Relaxed structures: I4/mmm SnF4(001) on I-42d CuInSe2(110)

6 cells of SnF4(001) on 2 of CuInSe2(110), with [100] along [1-10]; the film is strained by +0.7% and −4.8% in the plane and +0.8% along its normal. The learned potential PET-MAD placed the film on the substrate, for up to three pairs of terminations. DFT then relaxed up to 6 Å on each side of the interface, with the rest of the substrate held and the rest of the film rigid, and the same atoms of each slab alone.

The interface (22 Cu, 120 F, 22 In, 44 Se and 30 Sn atoms), relaxed in r2SCAN+rVV10:
238
Lattice="4.7131 6.689 0 -9.4933 6.689 0 0 0 56" pbc="T T F"
Se -6.941 7.616 7.156
Se 0.162 7.616 7.156
Se -2.388 4.078 7.323
Se -4.778 10.767 7.323
In -9.012 6.515 8.027
In -1.908 6.515 8.027
Cu -6.826 9.763 8.044
Cu 0.277 9.763 8.044
Cu -6.184 6.815 9.265
Cu 0.919 6.815 9.265
Se -5.91 4.343 9.368
Se 1.193 4.343 9.368
In -1.187 3.265 9.47
In -3.577 9.954 9.47
Se -3.761 7.378 9.6
Se 3.342 7.378 9.6
Se -7.209 7.451 11.369
Se -0.106 7.451 11.369
In -4.744 3.377 11.492
In 2.359 3.377 11.492
Cu -2.399 6.683 11.476
Cu 4.705 6.683 11.476
Se -2.302 4.273 11.626
Se -4.692 10.962 11.626
Se -1.115 0.937 13.417
Se -3.506 7.626 13.417
Cu -1.195 3.345 13.54
In -5.942 6.689 13.54
In 1.161 6.689 13.54
Cu -3.585 10.034 13.54
Se 1.099 4.08 13.664
Se -1.291 10.769 13.664
Se -2.453 4.08 15.463
Se -4.843 10.769 15.463
In 0 0 15.586
Cu -4.747 3.344 15.586
Cu 2.357 3.344 15.586
In -2.39 6.689 15.586
Se -7.057 7.626 15.71
Se 0.046 7.626 15.71
Se -5.862 4.282 17.508
Se 1.241 4.282 17.508
In -1.195 3.345 17.632
Cu -5.942 6.689 17.632
Cu 1.161 6.689 17.632
In -3.585 10.034 17.632
Se -3.648 7.424 17.755
Se 3.455 7.424 17.755
Se -7.199 7.424 19.554
Se -0.096 7.424 19.554
Cu 0 0 19.677
In -4.747 3.344 19.677
In 2.357 3.344 19.677
Cu -2.39 6.689 19.677
Se -2.31 4.282 19.801
Se -4.701 10.971 19.801
Se -1.115 0.937 21.6
Se -3.506 7.626 21.6
Cu -1.195 3.345 21.723
In -5.942 6.689 21.723
In 1.161 6.689 21.723
Cu -3.585 10.034 21.723
Se 1.099 4.08 21.847
Se -1.291 10.769 21.847
Se -2.501 4.126 23.6
Cu -7.063 9.985 23.708
Se -4.773 10.725 23.687
In -4.738 13.329 23.732
Cu -4.8 3.412 23.839
In -2.447 6.728 23.822
Se -7.018 7.589 23.928
Se -0.01 7.682 23.854
Se 1.247 4.347 25.519
In -1.134 3.357 25.692
Se 3.347 7.455 25.748
Se -5.847 4.334 25.81
Cu 1.028 6.742 25.809
Cu -6.035 6.775 26.038
Se -3.686 7.443 26.019
In -3.566 10.071 25.966
Cu -9.348 6.652 27.332
Cu -2.022 6.473 27.381
In 0.313 9.679 27.523
In -7.046 9.876 27.494
Se -2.129 4.155 27.913
Se 0.122 7.207 27.928
Se -7.258 7.421 27.958
Se -4.828 11.084 27.98
F -1.133 0.823 29.203
F 1.279 4.131 29.238
F -4.761 3.444 29.734
F -2.553 6.684 29.702
F -4.721 8.431 29.693
F -2.353 11.578 29.705
F -0.336 5.472 30.907
F 1.811 8.527 30.949
F -8.898 6.568 30.996
Sn -1.156 0.846 31.119
F -0.144 2.645 31.075
F 2.52 5.747 31.076
F -6.828 9.557 31.062
Sn 1.182 4.2 31.205
F -3.035 4.625 31.436
F -6.226 6.91 31.439
F -0.846 8.119 31.401
Sn -7.468 5.283 31.511
Sn -2 6.411 31.507
Sn -5.12 8.631 31.53
F -4.085 10.409 31.47
Sn 0.378 9.74 31.595
F -5.878 4.202 31.99
F -3.518 7.576 31.994
F -1.167 0.856 33.01
F 1.158 4.231 33.1
F -1.515 3.589 33.435
F -7.673 5.442 33.388
F -4.675 5.857 33.45
F -1.746 6.265 33.378
F 0.853 6.969 33.431
F -7.934 8.138 33.435
F -5.318 8.778 33.408
F -2.353 9.231 33.45
F -5.594 11.485 33.439
F -4.146 2.939 33.474
F -2.727 1.97 35.335
F 0.031 2.523 35.336
Sn -1.547 3.643 35.338
F -5.891 4.2 35.335
F -3.133 4.753 35.336
F -0.37 5.315 35.335
Sn -4.712 5.873 35.338
F 2.388 5.868 35.336
F -9.056 6.429 35.335
F -6.298 6.983 35.336
Sn 0.809 6.988 35.338
F -3.535 7.544 35.335
Sn -7.876 8.103 35.338
F -0.777 8.097 35.336
Sn -2.355 9.217 35.338
F -6.699 9.774 35.335
F -3.941 10.327 35.336
Sn -5.52 11.447 35.338
F -1.549 3.64 37.244
F -4.714 5.87 37.244
F 0.807 6.985 37.244
F -7.878 8.1 37.244
F -2.357 9.214 37.244
F -5.522 11.444 37.244
F -1.144 0.854 37.265
F -4.309 3.084 37.265
F 1.212 4.199 37.265
F -7.473 5.313 37.265
F -1.952 6.428 37.265
F -5.117 8.658 37.265
Sn -1.143 0.856 39.171
F -2.729 1.966 39.168
F 0.034 2.527 39.167
Sn -4.308 3.086 39.171
F -5.894 4.196 39.168
Sn 1.213 4.201 39.171
F -3.131 4.757 39.167
Sn -7.472 5.315 39.171
F -0.373 5.31 39.168
F 2.39 5.872 39.167
F -9.058 6.425 39.168
Sn -1.951 6.43 39.171
F -6.295 6.987 39.167
F -3.537 7.54 39.168
F -0.774 8.102 39.167
Sn -5.116 8.66 39.171
F -6.702 9.77 39.168
F -3.939 10.331 39.167
F -1.145 0.853 41.077
F -4.31 3.083 41.077
F -1.548 3.641 41.097
F 1.211 4.198 41.077
F -7.474 5.312 41.077
F -4.713 5.871 41.097
F -1.953 6.427 41.077
F 0.808 6.986 41.097
F -7.877 8.1 41.097
F -5.117 8.657 41.077
F -2.356 9.215 41.097
F -5.521 11.445 41.097
F -2.727 1.97 43
F 0.031 2.523 43.001
Sn -1.547 3.643 43.003
F -5.891 4.2 43
F -3.133 4.753 43.001
F -0.37 5.315 43
Sn -4.712 5.873 43.003
F 2.388 5.868 43.001
F -9.056 6.429 43
F -6.298 6.983 43.001
Sn 0.809 6.988 43.003
F -3.535 7.544 43
Sn -7.876 8.103 43.003
F -0.777 8.097 43.001
Sn -2.355 9.217 43.003
F -6.699 9.774 43
F -3.941 10.327 43.001
Sn -5.52 11.447 43.003
F -1.545 3.638 44.898
F -4.709 5.867 44.898
F 0.812 6.982 44.898
F -7.873 8.097 44.898
F -2.352 9.212 44.898
F -5.517 11.441 44.898
F 1.191 4.162 45.034
F -1.974 6.391 45.034
F 3.547 7.506 45.034
F -5.138 8.621 45.034
F 0.383 9.736 45.034
F -2.782 11.966 45.034
F -2.672 2.039 46.931
Sn 1.17 4.131 46.929
F -5.836 4.269 46.931
F -0.315 5.384 46.931
Sn -1.994 6.361 46.929
F -9.001 6.499 46.931
Sn 3.527 7.476 46.929
F -3.48 7.614 46.931
Sn -5.159 8.591 46.929
Sn 0.362 9.705 46.929
F -6.644 9.843 46.931
Sn -2.802 11.935 46.929
F 0.004 2.472 46.956
F -3.16 4.702 46.956
F 2.361 5.816 46.956
F -6.324 6.931 46.956
F -0.803 8.046 46.956
F -3.968 10.276 46.956
F 1.149 4.113 48.809
F -2.015 6.342 48.809
F 3.506 7.457 48.809
F -5.18 8.572 48.809
F 0.341 9.687 48.809
F -2.823 11.917 48.809

The strained slab of I4/mmm SnF4(001) alone (120 F and 30 Sn atoms), relaxed in r2SCAN+rVV10:
150
Lattice="4.7131 6.689 0 -9.4933 6.689 0 0 0 33.6" pbc="T T F"
F -4.295 3.083 7.099
F -1.939 6.429 7.099
F 1.423 4.212 7.292
F -7.516 5.503 7.291
F 3.633 7.359 7.292
F -5.303 8.651 7.292
F -2.443 2.369 8.932
F -0.639 4.927 8.929
F -3.435 4.981 8.941
F -3.239 7.934 8.926
F -0.444 7.878 8.94
F -1.436 10.492 8.927
Sn -4.297 3.085 8.972
Sn -1.94 6.429 8.971
F 0.215 2.411 9.066
F -4.093 10.451 9.067
Sn -1.146 0.876 9.152
Sn 1.202 4.208 9.152
Sn -7.446 5.296 9.151
F 2.217 6.005 9.165
F -6.093 6.854 9.163
Sn -5.08 8.653 9.151
F -9.041 6.432 9.381
F -6.685 9.775 9.385
F -4.298 3.087 10.858
F -1.94 6.433 10.858
F -1.246 0.947 11.04
F 1.102 4.28 11.04
F -7.346 5.227 11.039
F -4.98 8.581 11.039
F -1.564 3.667 11.194
F -4.667 5.853 11.195
F 0.79 7.013 11.195
F -7.845 8.093 11.194
F -2.314 9.2 11.194
F -5.525 11.463 11.194
F -2.713 1.975 13.081
F 0.045 2.529 13.082
Sn -1.533 3.649 13.084
F -5.877 4.205 13.081
F -3.119 4.758 13.082
F -0.356 5.32 13.081
Sn -4.698 5.878 13.084
F 2.402 5.873 13.082
F -9.042 6.435 13.081
F -6.284 6.988 13.082
Sn 0.823 6.993 13.084
F -3.521 7.55 13.081
Sn -7.862 8.108 13.084
F -0.763 8.103 13.082
Sn -2.341 9.223 13.084
F -6.685 9.779 13.081
F -3.927 10.333 13.082
Sn -5.506 11.453 13.084
F -1.13 0.859 15.011
F -4.295 3.089 15.011
F -1.535 3.646 14.99
F 1.226 4.204 15.011
F -7.459 5.319 15.011
F -4.699 5.875 14.99
F -1.938 6.434 15.011
F 0.822 6.99 14.99
F -7.864 8.105 14.99
F -5.103 8.663 15.011
F -2.343 9.22 14.99
F -5.507 11.449 14.99
Sn -1.129 0.862 16.916
F -2.715 1.971 16.914
F 0.048 2.533 16.913
Sn -4.294 3.091 16.916
F -5.88 4.201 16.914
Sn 1.227 4.206 16.916
F -3.117 4.763 16.913
Sn -7.458 5.321 16.916
F -0.359 5.316 16.914
F 2.404 5.877 16.913
F -9.044 6.431 16.914
Sn -1.937 6.436 16.916
F -6.281 6.992 16.913
F -3.523 7.545 16.914
F -0.76 8.107 16.913
Sn -5.102 8.665 16.916
F -6.688 9.775 16.914
F -3.925 10.337 16.913
F -1.131 0.858 18.822
F -4.296 3.088 18.822
F -1.534 3.647 18.843
F 1.225 4.203 18.822
F -7.46 5.318 18.822
F -4.699 5.876 18.843
F -1.939 6.433 18.822
F 0.822 6.991 18.843
F -7.863 8.106 18.843
F -5.103 8.662 18.822
F -2.342 9.221 18.843
F -5.507 11.45 18.843
F -2.713 1.975 20.745
F 0.045 2.529 20.746
Sn -1.533 3.649 20.749
F -5.877 4.205 20.745
F -3.119 4.758 20.746
F -0.356 5.32 20.745
Sn -4.698 5.878 20.749
F 2.402 5.873 20.746
F -9.042 6.435 20.745
F -6.284 6.988 20.746
Sn 0.823 6.993 20.749
F -3.521 7.55 20.745
Sn -7.862 8.108 20.749
F -0.763 8.103 20.746
Sn -2.341 9.223 20.749
F -6.685 9.779 20.745
F -3.927 10.333 20.746
Sn -5.506 11.453 20.749
F -1.53 3.643 22.644
F -4.695 5.872 22.644
F 0.826 6.987 22.644
F -7.859 8.102 22.644
F -2.338 9.217 22.644
F -5.503 11.447 22.644
F -1.152 0.823 22.78
F -4.316 3.052 22.78
F 1.205 4.167 22.78
F -7.481 5.282 22.78
F -1.96 6.397 22.78
F -5.124 8.627 22.78
F -2.658 2.045 24.677
F 0.019 2.477 24.702
Sn 1.184 4.137 24.675
F -5.822 4.274 24.677
F -3.146 4.707 24.702
F -0.301 5.389 24.677
F 2.375 5.822 24.702
Sn -1.98 6.366 24.675
F -8.987 6.504 24.677
F -6.31 6.937 24.702
Sn 3.541 7.481 24.675
F -3.466 7.619 24.677
F -0.789 8.052 24.702
Sn -5.144 8.596 24.675
Sn 0.377 9.711 24.675
F -6.63 9.849 24.677
F -3.954 10.281 24.702
Sn -2.788 11.941 24.675
F 1.163 4.118 26.555
F -2.001 6.348 26.555
F 3.52 7.463 26.555
F -5.166 8.577 26.555
F 0.355 9.692 26.555
F -2.809 11.922 26.555
